Relaxed structures: Zn0.0625Cd0.9375Se/Zn0.1875Cd0.5Mg0.3125Se on Zn0.125Cd0.875Se(001)

Each layer is strained to the substrate's lattice, and an alloy is one quasirandom cell.

Bulk Zn0.1875Cd0.5Mg0.3125Se, strained in its (001) plane (8 Cd, 5 Mg, 16 Se and 3 Zn atoms), relaxed in r2SCAN+rVV10:
32
Lattice="8.5659 0 0 0 8.5659 0 0 0 11.6796" pbc="T T T"
Cd 0.012 4.306 0.695
Cd 4.262 4.299 0.684
Zn 0.02 8.54 0.719
Cd 4.27 8.547 0.703
Se 6.542 8.559 2.101
Se 6.421 4.285 2.206
Se 2.026 8.507 2.154
Se 2.136 4.339 2.26
Cd 2.08 2.112 3.684
Cd 6.494 2.109 3.699
Mg 2.111 6.452 3.703
Cd 6.495 6.452 3.714
Se 4.284 2.092 5.148
Se 4.244 6.491 5.11
Se 0.007 2.141 5.336
Se 0.068 6.423 5.281
Mg 4.282 -0.001 6.595
Zn 0.02 4.301 6.611
Cd 4.27 4.3 6.603
Zn 0.026 8.546 6.608
Se 6.498 8.514 7.915
Se 2.086 0.002 7.969
Se 2.02 4.284 8.05
Se 6.547 4.327 7.996
Mg 2.061 2.113 9.433
Mg 2.06 6.455 9.433
Mg 6.457 6.452 9.437
Cd 6.48 2.107 9.455
Se 4.217 2.136 10.838
Se 4.262 6.428 10.777
Se 8.548 6.545 10.941
Se 0.05 2.022 11.016

A superlattice of the two layers (36 Cd, 6 Mg, 48 Se and 6 Zn atoms), relaxed in r2SCAN:
96
Lattice="8.5659 0 0 0 8.5659 0 0 0 35.9076" pbc="T T T"
Cd 0.003 4.296 0.792
Cd 4.276 4.295 0.756
Zn 0.008 8.556 0.832
Cd 4.279 8.556 0.82
Se 2.034 0 2.244
Se 6.534 8.559 2.227
Se 2.152 4.287 2.322
Se 6.41 4.292 2.306
Cd 2.127 2.122 3.827
Cd 6.438 2.12 3.809
Cd 2.126 6.449 3.833
Cd 6.437 6.449 3.827
Se 4.287 2.139 5.356
Se 8.559 2.147 5.381
Se 4.283 6.432 5.365
Se 8.563 6.424 5.39
Cd 4.281 0.005 6.915
Cd 8.562 0.005 6.921
Cd 4.282 4.283 6.925
Cd 8.563 4.283 6.932
Se 2.14 0.002 8.457
Se 6.42 0.002 8.459
Se 2.133 4.285 8.485
Se 6.428 4.285 8.486
Cd 2.113 2.129 10.021
Cd 6.448 2.129 10.021
Cd 2.113 6.441 10.022
Cd 6.447 6.441 10.022
Se 4.281 2.157 11.526
Se 4.281 6.411 11.529
Se 8.563 2.035 11.611
Se 8.563 6.534 11.614
Cd 4.283 0.003 13.044
Zn 8.561 0.003 13.019
Cd 8.562 4.283 13.032
Cd 4.284 4.282 13.088
Se 2.019 0.004 14.433
Se 6.543 0.007 14.442
Se 2.117 4.279 14.599
Se 6.445 4.276 14.608
Cd 2.089 2.084 16.069
Cd 6.479 2.084 16.087
Cd 2.091 6.481 16.056
Cd 6.473 6.481 16.062
Se 4.28 6.448 17.538
Se 4.276 2.117 17.555
Se 0.01 2.01 17.7
Se 0.002 6.547 17.675
Cd 0.009 4.286 19.069
Cd 4.266 4.287 19.066
Zn 0.017 8.548 19.109
Cd 4.273 8.559 19.123
Se 2.016 8.513 20.544
Se 6.553 8.564 20.501
Se 2.134 4.33 20.635
Se 6.425 4.281 20.593
Cd 2.08 2.114 22.075
Cd 6.496 2.113 22.092
Mg 2.094 6.443 22.068
Cd 6.49 6.449 22.097
Se 4.284 2.086 23.539
Se 4.227 6.495 23.475
Se 0.009 2.142 23.727
Se 0.069 6.422 23.655
Zn 0.024 4.306 24.988
Cd 4.269 4.307 24.971
Zn 0.027 8.542 24.984
Mg 4.276 8.554 24.972
Se 6.493 8.503 26.287
Se 2.091 8.562 26.347
Se 2.024 4.287 26.425
Se 6.547 4.339 26.363
Mg 2.082 2.113 27.792
Cd 6.485 2.111 27.804
Mg 2.087 6.452 27.804
Mg 6.479 6.451 27.816
Se 4.281 6.411 29.133
Se 4.225 2.152 29.193
Se 0.005 6.537 29.294
Se 0.062 2.025 29.358
Cd 0.018 4.301 30.729
Cd 4.261 4.3 30.741
Zn 0.024 8.542 30.733
Cd 4.267 8.547 30.704
Se 6.534 8.557 32.092
Se 6.432 4.286 32.25
Se 2.036 8.497 32.157
Se 2.128 4.343 32.315
Cd 2.09 2.086 33.697
Cd 6.48 2.083 33.707
Mg 2.1 6.472 33.732
Cd 6.479 6.477 33.731
Se 4.237 6.451 35.133
Se 4.284 2.119 35.169
Se 0.003 2.016 35.327
Se 0.055 6.553 35.287
